Relaxed surfaces of Mg3Hg2Se5 (I-4m2)

Miller indices refer to the conventional cell with roughly a = 4.3 Å, c = 30.5 Å. A slab's termination, or an adsorbate's site, needn't be the most stable one. Unless it was free, the lattice is the bulk crystal's, which may come from another functional.

A (001) slab (8 Hg, 12 Mg and 20 Se atoms), relaxed in r2SCAN+rVV10 with the first 22 atoms held:
40
Lattice="6.028 0 0 0 6.028 0 0 0 44.2056" pbc="T T F"
Se 1.507 1.507 14.77
Se 4.521 4.521 14.77
Mg 3.014 0 16.211
Mg 0 3.014 16.211
Se 4.521 1.507 17.653
Se 1.507 4.521 17.653
Mg 0 0 19.093
Mg 3.014 3.014 19.093
Se 1.507 1.507 20.512
Se 4.521 4.521 20.512
Hg 3.014 0 22.103
Hg 0 3.014 22.103
Se 4.521 1.507 23.683
Se 1.507 4.521 23.683
Hg 0 0 25.263
Hg 3.014 3.014 25.263
Se 1.507 1.507 26.853
Se 4.521 4.521 26.853
Mg 3.014 0 28.272
Mg 0 3.014 28.272
Se 4.521 1.507 29.712
Se 1.507 4.521 29.712
Hg 0 0 8.483
Se 1.728 1.728 8.648
Se 4.3 4.3 8.648
Hg 3.014 0 10.287
Hg 0 3.014 10.288
Se 4.532 1.496 11.899
Se 1.496 4.532 11.899
Mg 0 0 13.335
Mg 3.014 3.014 13.313
Mg 3.014 3.014 31.143
Mg 0 0 31.176
Se 1.525 1.525 32.606
Se 4.503 4.503 32.606
Mg 3.014 0 34.068
Mg 0 3.014 34.068
Se 4.738 1.29 35.549
Se 1.29 4.738 35.549
Hg 3.014 3.014 35.741
